Relaxed structures from a DFT study of P substituting for Mo at the (114)[1-10] symmetric tilt grain boundary in C11b MoSi2

They can include metastable forms and reference structures, such as a clean host or a free molecule. Learned potentials proposed many of the starting structures, and made any amorphous part.

A periodic cell (47 Mo, 1 P and 96 Si atoms), relaxed in r2SCAN with the first 24 atoms held:
144
Lattice="6.792 -5.9819 0 6.792 5.9819 0 0 0 24.0344" pbc="T T T"
Si 7.597 -3.349 0.242
Si 5.333 2.633 0.242
Si 9.861 2.633 0.242
Mo 2.32 -0.952 0.492
Mo 6.848 -0.952 0.492
Mo 11.376 -0.952 0.492
Si 2.655 1.518 0.981
Si 7.183 1.518 0.981
Si 11.711 1.518 0.981
Si 4.716 -1.73 1.651
Si 9.244 -1.73 1.651
Si 6.98 4.252 1.651
Si 2.054 0.121 22.04
Si 6.582 0.121 22.04
Si 11.11 0.121 22.04
Si 6.552 -2.538 22.349
Si 4.288 3.444 22.349
Si 8.816 3.444 22.349
Mo 6.556 -5.119 22.925
Mo 4.292 0.863 22.925
Mo 8.82 0.863 22.925
Si 4.53 -1.563 23.307
Si 9.058 -1.563 23.307
Si 6.794 4.419 23.307
Mo 7.043 -5.196 2.066
Mo 4.78 0.787 2.07
Mo 9.307 0.787 2.069
Si 6.967 -2.626 2.547
Si 4.705 3.355 2.549
Si 9.232 3.354 2.546
Si 2.488 -0.043 2.996
Si 7.016 -0.041 2.997
Si 11.543 -0.042 2.997
Mo 4.737 -3.465 3.515
Mo 9.266 -3.465 3.513
Mo 7.001 2.517 3.519
Si 4.741 -0.887 4.04
Si 9.271 -0.887 4.039
Si 7.008 5.093 4.039
Si 7.003 -4.318 4.472
Si 4.736 1.667 4.482
Si 9.265 1.663 4.479
Mo 2.482 -1.759 4.991
Mo 7.016 -1.75 4.991
Mo 11.535 -1.749 4.998
Si 2.482 0.798 5.488
Si 6.999 0.804 5.492
Si 11.541 0.808 5.49
Si 9.275 -2.609 5.943
Si 4.747 -2.592 5.955
Si 7.004 3.378 5.961
Mo 0.219 -0.037 6.461
Mo 4.745 -0.03 6.468
Mo 9.266 -0.029 6.494
Si 7.015 -3.444 6.96
Si 4.739 2.546 7.003
Si 9.275 2.538 6.971
Si 2.479 -0.885 7.439
Si 6.996 -0.875 7.448
Si 11.539 -0.874 7.444
Mo 2.478 1.67 7.946
Mo 6.979 1.666 7.989
Mo 11.592 1.693 7.962
Si 9.236 -1.808 8.367
Si 4.716 -1.708 8.459
Si 7.011 4.255 8.451
Si 7.128 -5.149 8.877
Si 4.679 0.833 8.918
Si 9.312 0.866 8.87
Mo 7.02 -2.568 9.434
Mo 9.257 3.34 9.364
Mo 4.653 3.452 9.442
Si 11.881 0.043 9.876
Si 2.495 -0.109 10.019
Si 6.814 -0.019 9.954
Si 7.02 2.567 10.337
Si 9.172 -3.511 10.401
Si 4.772 -3.39 10.359
P 9.975 -0.564 10.727
Mo 4.705 -0.847 10.864
Mo 7.081 5.112 10.874
Si 6.881 -4.342 11.333
Si 4.482 1.618 11.331
Si 9.05 1.828 11.407
Si 8.023 -1.347 11.57
Si 6.012 3.382 12.275
Si 3.889 -2.627 12.385
Mo 2.226 0.893 12.508
Mo 6.752 0.946 12.491
Mo 11.204 0.885 12.476
Si 1.913 -1.521 12.999
Si 6.427 -1.685 13.172
Si 10.95 -1.611 13.192
Si 6.667 -4.256 13.628
Si 4.34 1.658 13.713
Si 8.854 1.651 13.737
Mo 4.286 -0.837 14.123
Mo 8.826 -0.808 14.114
Mo 6.546 5.182 14.085
Si 8.884 -3.352 14.493
Si 4.354 -3.415 14.627
Si 6.617 2.613 14.576
Si 2.046 0.035 15.038
Si 6.564 0.037 15.036
Si 11.116 0.025 15.064
Mo 6.584 -2.53 15.542
Mo 8.851 3.45 15.533
Mo 4.332 3.445 15.568
Si 6.591 -5.093 16.066
Si 4.313 0.877 16.089
Si 8.847 0.872 16.105
Si 4.323 -1.675 16.536
Si 8.849 -1.685 16.52
Si 6.591 4.313 16.518
Mo 11.114 1.749 17.03
Mo 2.052 1.751 17.013
Mo 6.582 1.751 17.023
Si 2.053 -0.803 17.535
Si 6.586 -0.805 17.537
Si 11.114 -0.807 17.54
Si 6.589 -3.385 18.017
Si 4.32 2.599 18.018
Si 8.846 2.608 18.003
Mo 4.316 0.039 18.498
Mo 8.845 0.04 18.5
Mo 13.374 0.043 18.495
Si 4.317 -2.528 19.035
Si 8.847 -2.527 19.029
Si 6.582 3.455 19.03
Si 2.053 0.889 19.492
Si 6.581 0.888 19.497
Si 11.111 0.885 19.502
Mo 2.058 -1.651 19.985
Mo 6.585 -1.653 19.987
Mo 11.113 -1.653 19.99
Si 6.585 -4.244 20.498
Si 4.32 1.737 20.499
Si 8.848 1.739 20.497
Si 4.314 -0.791 20.936
Si 8.842 -0.791 20.937
Si 6.579 5.192 20.933
Mo 4.329 -3.357 21.435
Mo 8.857 -3.357 21.432
Mo 6.594 2.625 21.434

A periodic cell (47 Mo, 1 P and 96 Si atoms), relaxed in r2SCAN with the first 24 atoms held:
144
Lattice="6.792 -5.9819 0 6.792 5.9819 0 0 0 24.0344" pbc="T T T"
Si 7.597 -3.349 0.242
Si 5.333 2.633 0.242
Si 9.861 2.633 0.242
Mo 2.32 -0.952 0.492
Mo 6.848 -0.952 0.492
Mo 11.376 -0.952 0.492
Si 2.655 1.518 0.981
Si 7.183 1.518 0.981
Si 11.711 1.518 0.981
Si 4.716 -1.73 1.651
Si 9.244 -1.73 1.651
Si 6.98 4.252 1.651
Si 2.054 0.121 22.04
Si 6.582 0.121 22.04
Si 11.11 0.121 22.04
Si 6.552 -2.538 22.349
Si 4.288 3.444 22.349
Si 8.816 3.444 22.349
Mo 6.556 -5.119 22.925
Mo 4.292 0.863 22.925
Mo 8.82 0.863 22.925
Si 4.53 -1.563 23.307
Si 9.058 -1.563 23.307
Si 6.794 4.419 23.307
Mo 7.045 -5.205 2.066
Mo 4.784 0.777 2.067
Mo 9.309 0.778 2.068
Si 6.97 -2.638 2.552
Si 4.708 3.344 2.551
Si 9.236 3.342 2.551
Si 2.492 -0.057 2.996
Si 7.019 -0.056 3.001
Si 11.546 -0.054 3.001
Mo 4.742 -3.481 3.518
Mo 9.271 -3.482 3.509
Mo 7.007 2.5 3.516
Si 4.749 -0.907 4.047
Si 9.275 -0.907 4.044
Si 7.015 5.074 4.043
Si 7.008 -4.338 4.48
Si 4.744 1.646 4.481
Si 9.271 1.642 4.485
Mo 2.492 -1.786 4.993
Mo 7.02 -1.777 4.995
Mo 11.542 -1.773 4.992
Si 2.49 0.763 5.479
Si 7.008 0.779 5.497
Si 11.548 0.779 5.5
Si 4.755 -2.627 5.968
Si 9.279 -2.633 5.955
Si 7.014 3.355 5.963
Mo 0.23 -0.069 6.46
Mo 4.76 -0.066 6.47
Mo 9.276 -0.062 6.493
Si 7.021 -3.484 6.983
Si 4.75 2.505 6.982
Si 9.294 2.509 6.993
Si 2.501 -0.928 7.456
Si 7.006 -0.911 7.462
Si 11.545 -0.91 7.452
Mo 2.503 1.619 7.914
Mo 11.569 1.625 7.992
Mo 6.988 1.65 7.977
Si 9.261 -1.812 8.41
Si 4.761 -1.745 8.489
Si 7.032 4.215 8.453
Si 7.101 -5.219 8.886
Si 4.769 0.781 8.918
Si 9.244 0.826 8.872
Mo 7.038 -2.648 9.437
Mo 9.294 3.332 9.38
Mo 4.704 3.407 9.443
Si 2.545 -0.164 10.002
Si 6.998 -0.143 10.012
Si 11.774 -0.058 9.965
Si 9.285 -3.622 10.239
Si 4.79 -3.455 10.355
Si 7.155 2.517 10.379
Mo 4.791 -0.862 10.918
Mo 7.133 5.063 10.861
Si 6.784 -4.482 11.326
P 10.155 -1.187 11.281
Si 8.966 0.994 11.255
Si 4.583 1.598 11.304
Si 8.277 -2.47 12
Si 3.627 -2.678 12.203
Si 6.122 3.353 12.279
Mo 2.267 1.02 12.448
Mo 11.153 0.909 12.53
Mo 6.7 0.949 12.555
Si 1.881 -1.48 13.019
Si 6.439 -1.529 13.044
Si 11.052 -1.612 13.267
Si 6.574 -4.209 13.645
Si 8.86 1.752 13.612
Si 4.352 1.736 13.687
Mo 4.263 -0.775 14.061
Mo 8.822 -0.76 14.139
Mo 6.518 5.212 14.092
Si 8.856 -3.313 14.532
Si 4.321 -3.328 14.575
Si 6.624 2.625 14.608
Si 2.048 0.077 15.021
Si 6.566 0.06 15.04
Si 11.076 0.086 15.068
Mo 6.57 -2.495 15.51
Mo 8.839 3.501 15.538
Mo 4.32 3.472 15.572
Si 6.578 -5.063 16.065
Si 4.307 0.911 16.073
Si 8.837 0.929 16.067
Si 4.312 -1.639 16.506
Si 8.839 -1.632 16.517
Si 6.58 4.348 16.522
Mo 2.043 1.786 17.006
Mo 6.572 1.779 17.028
Mo 11.105 1.788 17.017
Si 2.046 -0.775 17.526
Si 6.575 -0.779 17.531
Si 11.103 -0.775 17.544
Si 6.58 -3.352 17.999
Si 4.311 2.62 18.024
Si 8.839 2.632 18.001
Mo 4.31 0.063 18.488
Mo 8.837 0.064 18.496
Mo 13.366 0.068 18.492
Si 4.312 -2.507 19.026
Si 8.84 -2.506 19.026
Si 6.577 3.476 19.03
Si 2.048 0.906 19.489
Si 6.579 0.904 19.497
Si 11.104 0.907 19.495
Mo 2.054 -1.635 19.983
Mo 6.58 -1.637 19.982
Mo 11.109 -1.637 19.988
Si 6.581 -4.231 20.493
Si 4.316 1.748 20.497
Si 8.845 1.751 20.494
Si 4.312 -0.781 20.931
Si 8.839 -0.78 20.932
Si 6.577 5.203 20.932
Mo 4.327 -3.347 21.431
Mo 8.855 -3.348 21.43
Mo 6.591 2.634 21.433

A slab (47 Mo, 1 P and 96 Si atoms, net moment 0.9 μB), relaxed in r2SCAN with the first 24 atoms held:
144
Lattice="6.792 -5.9819 0 6.792 5.9819 0 0 0 35.92" pbc="T T F"
Si 2.052 0.13 16.226
Si 6.58 0.13 16.226
Si 11.108 0.13 16.226
Si 6.548 -2.53 16.537
Si 4.284 3.452 16.537
Si 8.812 3.452 16.537
Mo 6.553 -5.111 17.121
Mo 4.289 0.871 17.121
Mo 8.817 0.871 17.121
Si 4.532 -1.551 17.494
Si 9.06 -1.551 17.494
Si 6.796 4.431 17.494
Si 7.612 -3.339 18.455
Si 5.348 2.643 18.455
Si 9.876 2.643 18.455
Mo 2.321 -0.945 18.718
Mo 6.849 -0.945 18.718
Mo 11.377 -0.945 18.718
Si 2.659 1.523 19.21
Si 7.187 1.523 19.21
Si 11.715 1.523 19.21
Si 4.719 -1.729 19.872
Si 9.247 -1.729 19.872
Si 6.983 4.253 19.872
P 9.825 -0.93 5.811
Si 8.446 -2.645 6.342
Si 4.272 -2.699 6.466
Si 6.888 3.333 6.497
Mo 11.082 0.921 6.891
Mo 2.049 0.952 6.889
Mo 6.535 0.97 6.873
Si 2.099 -1.535 7.211
Si 6.539 -1.539 7.247
Si 11.272 -1.697 7.313
Si 6.575 -4.254 7.7
Si 4.3 1.725 7.669
Si 8.823 1.79 7.674
Mo 4.322 -0.819 8.255
Mo 8.852 -0.789 8.26
Mo 6.573 5.178 8.273
Si 8.858 -3.349 8.735
Si 4.311 -3.376 8.806
Si 6.546 2.587 8.808
Si 2.057 0.08 9.223
Si 6.606 0.059 9.227
Si 11.102 0.052 9.241
Mo 6.582 -2.501 9.709
Mo 4.308 3.472 9.711
Mo 8.838 3.486 9.712
Si 6.586 -5.047 10.22
Si 4.311 0.926 10.212
Si 8.837 0.928 10.215
Si 8.844 -1.652 10.695
Si 4.315 -1.642 10.683
Si 6.577 4.346 10.686
Mo 2.053 1.78 11.22
Mo 6.575 1.775 11.226
Mo 11.108 1.769 11.227
Si 2.05 -0.782 11.705
Si 6.578 -0.782 11.705
Si 11.107 -0.787 11.711
Si 6.579 -3.358 12.181
Si 4.316 2.619 12.19
Si 8.842 2.626 12.179
Mo 4.314 0.062 12.678
Mo 8.842 0.064 12.678
Mo 13.369 0.063 12.679
Si 4.313 -2.507 13.209
Si 8.841 -2.507 13.21
Si 6.578 3.475 13.212
Si 2.05 0.909 13.674
Si 6.579 0.904 13.681
Si 11.105 0.905 13.681
Mo 2.054 -1.633 14.178
Mo 6.582 -1.634 14.178
Mo 11.109 -1.634 14.179
Si 6.581 -4.227 14.679
Si 4.317 1.754 14.68
Si 8.845 1.756 14.678
Si 4.311 -0.774 15.114
Si 8.839 -0.774 15.115
Si 6.576 5.209 15.114
Mo 4.326 -3.342 15.626
Mo 8.854 -3.341 15.626
Mo 6.59 2.64 15.627
Mo 7.044 -5.198 20.285
Mo 4.783 0.783 20.286
Mo 9.308 0.783 20.29
Si 6.972 -2.632 20.784
Si 4.707 3.35 20.781
Si 9.235 3.349 20.78
Si 2.489 -0.046 21.231
Si 7.018 -0.049 21.235
Si 11.542 -0.047 21.235
Mo 4.737 -3.475 21.74
Mo 9.268 -3.472 21.735
Mo 7.004 2.506 21.735
Si 4.746 -0.901 22.273
Si 9.272 -0.905 22.28
Si 7.009 5.08 22.27
Si 7.006 -4.33 22.711
Si 9.267 1.647 22.717
Si 4.738 1.651 22.711
Mo 2.487 -1.773 23.213
Mo 7.018 -1.767 23.218
Mo 11.536 -1.766 23.214
Si 2.482 0.788 23.727
Si 7 0.789 23.735
Si 11.542 0.789 23.739
Si 4.752 -2.623 24.197
Si 9.275 -2.618 24.217
Si 7.009 3.359 24.191
Mo 0.224 -0.058 24.681
Mo 4.744 -0.06 24.685
Mo 9.273 -0.06 24.741
Si 7.019 -3.469 25.225
Si 4.744 2.508 25.221
Si 9.271 2.526 25.222
Si 2.492 -0.897 25.707
Si 7.009 -0.899 25.722
Si 11.533 -0.912 25.699
Mo 2.489 1.646 26.174
Mo 11.549 1.642 26.192
Mo 6.989 1.66 26.163
Si 4.735 -1.77 26.681
Si 7.019 4.219 26.656
Si 9.281 -1.798 26.756
Si 7.041 -5.217 27.125
Si 4.772 0.769 27.139
Si 9.287 0.852 27.093
Mo 7.004 -2.648 27.636
Mo 4.759 3.342 27.649
Mo 9.264 3.349 27.613
Si 6.965 -0.118 28.22
Si 11.628 -0.089 28.191
Si 2.486 -0.07 28.264
Si 9.218 -3.453 28.598
Si 7.022 2.595 28.618
Si 4.67 -3.429 28.671
Mo 4.728 -0.901 29.03
Mo 7.039 5.099 29.014
Si 6.85 -4.463 29.438
Si 8.867 1.082 29.402
Si 4.455 1.493 29.457

A slab (47 Mo, 1 P and 96 Si atoms, net moment 0.8 μB), relaxed in r2SCAN with the first 24 atoms held:
144
Lattice="6.792 -5.9819 0 6.792 5.9819 0 0 0 35.92" pbc="T T F"
Si 2.052 0.13 16.226
Si 6.58 0.13 16.226
Si 11.108 0.13 16.226
Si 6.548 -2.53 16.537
Si 4.284 3.452 16.537
Si 8.812 3.452 16.537
Mo 6.553 -5.111 17.121
Mo 4.289 0.871 17.121
Mo 8.817 0.871 17.121
Si 4.532 -1.551 17.494
Si 9.06 -1.551 17.494
Si 6.796 4.431 17.494
Si 7.612 -3.339 18.455
Si 5.348 2.643 18.455
Si 9.876 2.643 18.455
Mo 2.321 -0.945 18.718
Mo 6.849 -0.945 18.718
Mo 11.377 -0.945 18.718
Si 2.659 1.523 19.21
Si 7.187 1.523 19.21
Si 11.715 1.523 19.21
Si 4.719 -1.729 19.872
Si 9.247 -1.729 19.872
Si 6.983 4.253 19.872
Si 4.021 -2.664 6.495
Si 8.549 -2.664 6.495
Si 6.285 3.318 6.495
Mo 2.046 0.942 6.883
Mo 6.574 0.942 6.883
Mo 11.102 0.941 6.883
Si 1.989 -1.564 7.262
Si 6.517 -1.564 7.262
Si 11.045 -1.564 7.262
Si 6.567 -4.23 7.66
Si 4.303 1.752 7.66
Si 8.831 1.752 7.66
Mo 4.311 -0.801 8.267
Mo 8.839 -0.801 8.267
Mo 6.575 5.181 8.267
Si 4.335 -3.384 8.798
Si 8.863 -3.384 8.798
Si 6.599 2.598 8.798
Si 2.05 0.057 9.235
Si 6.578 0.057 9.236
Si 11.106 0.057 9.236
Mo 6.578 -2.504 9.715
Mo 4.314 3.478 9.715
Mo 8.842 3.478 9.715
Si 6.58 -5.054 10.209
Si 4.316 0.928 10.209
Si 8.844 0.928 10.209
Si 4.318 -1.641 10.687
Si 8.846 -1.641 10.687
Si 6.582 4.341 10.687
Mo 2.05 1.774 11.224
Mo 6.578 1.774 11.225
Mo 11.106 1.774 11.225
Si 2.052 -0.785 11.707
Si 6.58 -0.785 11.707
Si 11.108 -0.785 11.707
Si 6.58 -3.359 12.182
Si 4.316 2.623 12.182
Si 8.844 2.623 12.182
Mo 4.315 0.063 12.679
Mo 8.843 0.063 12.679
Mo 13.371 0.063 12.679
Si 4.314 -2.508 13.211
Si 8.842 -2.508 13.211
Si 6.578 3.474 13.211
Si 2.051 0.905 13.679
Si 6.579 0.905 13.679
Si 11.107 0.905 13.679
Mo 2.054 -1.634 14.179
Mo 6.582 -1.634 14.179
Mo 11.11 -1.634 14.179
Si 6.581 -4.227 14.678
Si 4.317 1.755 14.678
Si 8.845 1.755 14.678
Si 4.311 -0.773 15.113
Si 8.839 -0.773 15.113
Si 6.575 5.209 15.113
Mo 4.326 -3.342 15.627
Mo 8.854 -3.341 15.627
Mo 6.59 2.64 15.627
Mo 7.045 -5.197 20.286
Mo 4.782 0.782 20.285
Mo 9.309 0.784 20.287
Si 6.972 -2.633 20.784
Si 4.706 3.349 20.778
Si 9.236 3.351 20.781
Si 2.488 -0.046 21.237
Si 7.018 -0.05 21.233
Si 11.543 -0.045 21.234
Mo 4.738 -3.473 21.741
Mo 9.267 -3.475 21.735
Mo 7.003 2.506 21.733
Si 4.746 -0.902 22.275
Si 9.272 -0.903 22.273
Si 7.009 5.085 22.276
Si 7.004 -4.333 22.717
Si 4.737 1.646 22.707
Si 9.267 1.651 22.716
Mo 2.485 -1.771 23.214
Mo 7.018 -1.77 23.217
Mo 11.536 -1.766 23.201
Si 7 0.785 23.727
Si 11.541 0.791 23.743
Si 2.481 0.795 23.757
Si 4.755 -2.619 24.201
Si 9.272 -2.633 24.194
Si 7.009 3.363 24.19
Mo 0.22 -0.055 24.695
Mo 4.746 -0.065 24.692
Mo 9.274 -0.061 24.722
Si 7.021 -3.471 25.241
Si 4.734 2.503 25.189
Si 9.273 2.531 25.23
Si 2.488 -0.909 25.708
Si 7.005 -0.9 25.726
Si 11.533 -0.916 25.689
Mo 2.484 1.634 26.19
Mo 6.994 1.658 26.154
Mo 11.538 1.654 26.195
Si 9.27 -1.846 26.628
Si 4.739 -1.768 26.7
Si 6.997 4.232 26.669
Si 4.804 0.779 27.137
Si 9.255 0.836 27.093
Si 7.093 -5.193 27.169
Mo 4.776 3.355 27.604
Mo 9.249 3.351 27.622
Mo 7.029 -2.631 27.653
Si 11.6 -0.016 28.105
Si 2.397 -0.184 28.231
Si 6.947 -0.133 28.216
Si 6.987 2.57 28.588
Si 4.672 -3.357 28.721
Si 9.27 -2.826 28.885
Mo 4.699 -0.88 29.026
Mo 6.896 5.056 29.048
Si 4 1.457 29.316
Si 8.791 1.069 29.418
Si 6.652 -4.489 29.458
P 10.955 -1.308 29.768

A slab (48 Mo and 96 Si atoms, net moment 0.8 μB), relaxed in r2SCAN with the first 24 atoms held:
144
Lattice="6.792 -5.9819 0 6.792 5.9819 0 0 0 35.92" pbc="T T F"
Si 2.052 0.13 16.226
Si 6.58 0.13 16.226
Si 11.108 0.13 16.226
Si 6.548 -2.53 16.537
Si 4.284 3.452 16.537
Si 8.812 3.452 16.537
Mo 6.553 -5.111 17.121
Mo 4.289 0.871 17.121
Mo 8.817 0.871 17.121
Si 4.532 -1.551 17.494
Si 9.06 -1.551 17.494
Si 6.796 4.431 17.494
Si 7.612 -3.339 18.455
Si 5.348 2.643 18.455
Si 9.876 2.643 18.455
Mo 2.321 -0.945 18.718
Mo 6.849 -0.945 18.718
Mo 11.377 -0.945 18.718
Si 2.659 1.523 19.21
Si 7.187 1.523 19.21
Si 11.715 1.523 19.21
Si 4.719 -1.729 19.872
Si 9.247 -1.729 19.872
Si 6.983 4.253 19.872
Si 4.021 -2.663 6.495
Si 8.549 -2.663 6.495
Si 6.285 3.318 6.495
Mo 2.046 0.942 6.883
Mo 6.574 0.942 6.883
Mo 11.102 0.942 6.883
Si 1.989 -1.564 7.262
Si 6.517 -1.564 7.262
Si 11.045 -1.564 7.262
Si 6.567 -4.23 7.659
Si 4.303 1.752 7.659
Si 8.831 1.752 7.659
Mo 4.311 -0.801 8.267
Mo 8.839 -0.801 8.267
Mo 6.575 5.181 8.267
Si 4.335 -3.384 8.798
Si 8.863 -3.384 8.798
Si 6.599 2.598 8.798
Si 2.05 0.057 9.235
Si 6.578 0.057 9.235
Si 11.106 0.057 9.235
Mo 6.578 -2.503 9.715
Mo 4.314 3.478 9.715
Mo 8.842 3.478 9.715
Si 6.58 -5.054 10.209
Si 4.316 0.928 10.209
Si 8.844 0.928 10.209
Si 4.318 -1.641 10.687
Si 8.845 -1.641 10.687
Si 6.582 4.341 10.687
Mo 2.05 1.774 11.224
Mo 6.578 1.774 11.224
Mo 11.106 1.774 11.224
Si 2.052 -0.785 11.707
Si 6.58 -0.785 11.707
Si 11.108 -0.785 11.707
Si 6.58 -3.359 12.182
Si 4.316 2.623 12.182
Si 8.844 2.623 12.182
Mo 4.315 0.063 12.678
Mo 8.843 0.063 12.678
Mo 13.371 0.063 12.678
Si 4.314 -2.508 13.21
Si 8.842 -2.508 13.21
Si 6.578 3.474 13.21
Si 2.051 0.905 13.679
Si 6.579 0.905 13.679
Si 11.107 0.905 13.679
Mo 2.054 -1.634 14.179
Mo 6.582 -1.634 14.179
Mo 11.11 -1.634 14.178
Si 6.581 -4.227 14.678
Si 4.317 1.755 14.678
Si 8.845 1.755 14.678
Si 4.311 -0.773 15.113
Si 8.839 -0.773 15.113
Si 6.575 5.209 15.113
Mo 4.326 -3.341 15.626
Mo 8.854 -3.342 15.626
Mo 6.59 2.64 15.626
Mo 7.045 -5.198 20.286
Mo 4.782 0.782 20.281
Mo 9.31 0.783 20.285
Si 6.971 -2.632 20.783
Si 9.236 3.348 20.781
Si 4.706 3.351 20.779
Si 2.488 -0.047 21.233
Si 7.017 -0.049 21.234
Si 11.545 -0.045 21.237
Mo 4.74 -3.474 21.74
Mo 9.267 -3.473 21.733
Mo 7.001 2.507 21.73
Si 4.744 -0.904 22.277
Si 9.273 -0.895 22.278
Si 7.012 5.08 22.272
Si 7.003 -4.331 22.717
Si 4.74 1.643 22.699
Si 9.267 1.651 22.717
Mo 2.487 -1.773 23.211
Mo 7.013 -1.772 23.219
Mo 11.545 -1.766 23.213
Si 2.479 0.786 23.734
Si 7.006 0.784 23.734
Si 11.54 0.79 23.748
Si 4.747 -2.632 24.211
Si 9.27 -2.625 24.185
Si 7.018 3.36 24.196
Mo 0.23 -0.052 24.689
Mo 4.736 -0.064 24.686
Mo 9.273 -0.056 24.698
Si 4.764 2.461 25.145
Si 7.005 -3.468 25.247
Si 9.275 2.515 25.23
Si 2.49 -0.905 25.713
Si 6.997 -0.895 25.72
Si 11.545 -0.899 25.712
Mo 7.005 1.63 26.183
Mo 11.533 1.622 26.221
Mo 2.494 1.669 26.21
Si 9.28 -1.798 26.612
Si 4.74 -1.772 26.696
Si 7.027 4.208 26.665
Si 7.023 -5.227 27.139
Si 4.708 0.795 27.191
Si 9.257 0.876 27.168
Mo 7.005 -2.62 27.649
Mo 4.79 3.317 27.593
Mo 9.27 3.395 27.608
Si 2.496 -0.057 28.276
Si 6.854 0.038 28.323
Si 11.646 0.072 28.469
Si 4.71 -3.41 28.711
Si 9.207 -3.442 28.697
Si 7.093 2.528 28.662
Si 8.988 -0.841 28.861
Mo 4.688 -0.888 29.034
Mo 7.052 5.058 29.024
Si 6.855 -4.495 29.478
Si 4.894 1.55 29.725
Mo 11.003 -2.03 29.782

A slab (47 Mo, 1 P and 96 Si atoms, net moment 0.9 μB), relaxed in r2SCAN with the first 24 atoms held:
144
Lattice="6.792 -5.9819 0 6.792 5.9819 0 0 0 35.92" pbc="T T F"
Si 2.052 0.13 16.226
Si 6.58 0.13 16.226
Si 11.108 0.13 16.226
Si 6.548 -2.53 16.537
Si 4.284 3.452 16.537
Si 8.812 3.452 16.537
Mo 6.553 -5.111 17.121
Mo 4.289 0.871 17.121
Mo 8.817 0.871 17.121
Si 4.532 -1.551 17.494
Si 9.06 -1.551 17.494
Si 6.796 4.431 17.494
Si 7.612 -3.339 18.455
Si 5.348 2.643 18.455
Si 9.876 2.643 18.455
Mo 2.321 -0.945 18.718
Mo 6.849 -0.945 18.718
Mo 11.377 -0.945 18.718
Si 2.659 1.523 19.21
Si 7.187 1.523 19.21
Si 11.715 1.523 19.21
Si 4.719 -1.729 19.872
Si 9.247 -1.729 19.872
Si 6.983 4.253 19.872
Si 8.844 -1.888 5.964
Si 4.243 -2.663 6.48
Si 6.715 3.32 6.481
P 8.835 -4.133 6.587
Mo 6.599 0.916 6.88
Mo 11.085 0.914 6.879
Si 2.061 -1.619 7.324
Si 6.662 -1.618 7.264
Si 11.024 -1.625 7.268
Si 6.567 -4.257 7.63
Si 4.33 1.725 7.629
Si 8.844 1.785 7.679
Mo 4.342 -0.846 8.27
Mo 6.552 5.136 8.269
Mo 8.843 -0.728 8.374
Si 8.843 -3.21 8.724
Si 4.326 -3.405 8.796
Si 6.56 2.577 8.795
Si 2.051 -0.012 9.202
Si 6.59 0.062 9.245
Si 11.098 0.06 9.243
Mo 6.581 -2.518 9.711
Mo 4.311 3.463 9.712
Mo 8.843 3.468 9.744
Si 6.588 -5.056 10.174
Si 4.306 0.925 10.175
Si 8.842 0.94 10.234
Si 4.319 -1.647 10.693
Si 8.842 -1.627 10.725
Si 6.576 4.336 10.692
Mo 2.051 1.776 11.16
Mo 6.569 1.774 11.241
Mo 11.118 1.773 11.241
Si 2.051 -0.784 11.697
Si 6.572 -0.782 11.711
Si 11.114 -0.782 11.711
Si 6.581 -3.367 12.178
Si 4.315 2.615 12.178
Si 8.844 2.618 12.197
Mo 4.309 0.063 12.677
Mo 8.843 0.058 12.695
Mo 13.376 0.063 12.677
Si 4.316 -2.509 13.212
Si 8.842 -2.513 13.205
Si 6.575 3.473 13.212
Si 2.05 0.907 13.66
Si 6.577 0.905 13.682
Si 11.107 0.905 13.682
Mo 2.054 -1.633 14.182
Mo 6.583 -1.638 14.177
Mo 11.107 -1.637 14.177
Si 6.584 -4.228 14.676
Si 4.314 1.753 14.676
Si 8.845 1.755 14.684
Si 4.311 -0.772 15.111
Si 8.839 -0.775 15.117
Si 6.576 5.21 15.111
Mo 4.328 -3.342 15.631
Mo 8.854 -3.341 15.623
Mo 6.588 2.64 15.631
Mo 7.045 -5.198 20.284
Mo 4.781 0.784 20.285
Mo 9.309 0.784 20.284
Si 6.971 -2.632 20.782
Si 4.707 3.349 20.782
Si 9.235 3.35 20.782
Si 2.488 -0.047 21.236
Si 7.016 -0.047 21.236
Si 11.544 -0.047 21.236
Mo 4.738 -3.473 21.735
Mo 9.266 -3.473 21.735
Mo 7.002 2.509 21.735
Si 4.745 -0.902 22.273
Si 9.273 -0.902 22.273
Si 7.009 5.08 22.273
Si 7.003 -4.332 22.713
Si 4.739 1.65 22.713
Si 9.267 1.65 22.713
Mo 2.485 -1.769 23.215
Mo 7.013 -1.769 23.215
Mo 11.541 -1.769 23.215
Si 2.479 0.79 23.738
Si 7.007 0.79 23.738
Si 11.536 0.79 23.738
Si 4.748 -2.626 24.2
Si 9.275 -2.626 24.2
Si 7.011 3.356 24.2
Mo 0.217 -0.057 24.69
Mo 4.745 -0.057 24.69
Mo 9.273 -0.057 24.69
Si 7.013 -3.47 25.229
Si 4.749 2.512 25.229
Si 9.277 2.512 25.229
Si 2.482 -0.901 25.708
Si 7.01 -0.901 25.708
Si 11.538 -0.901 25.708
Mo 2.482 1.649 26.193
Mo 7.01 1.649 26.193
Mo 11.538 1.649 26.193
Si 4.745 -1.772 26.679
Si 9.273 -1.772 26.679
Si 7.009 4.21 26.679
Si 7.031 -5.211 27.121
Si 4.767 0.771 27.121
Si 9.295 0.771 27.121
Mo 7.006 -2.631 27.64
Mo 4.742 3.351 27.64
Mo 9.27 3.351 27.64
Si 2.47 -0.079 28.255
Si 6.998 -0.079 28.255
Si 11.526 -0.079 28.255
Si 4.682 -3.392 28.651
Si 9.21 -3.392 28.651
Si 6.946 2.59 28.651
Mo 4.742 -0.886 29.031
Mo 9.27 -0.886 29.031
Mo 7.006 5.096 29.031
Si 6.708 -4.49 29.423
Si 4.444 1.492 29.423
Si 8.972 1.492 29.423
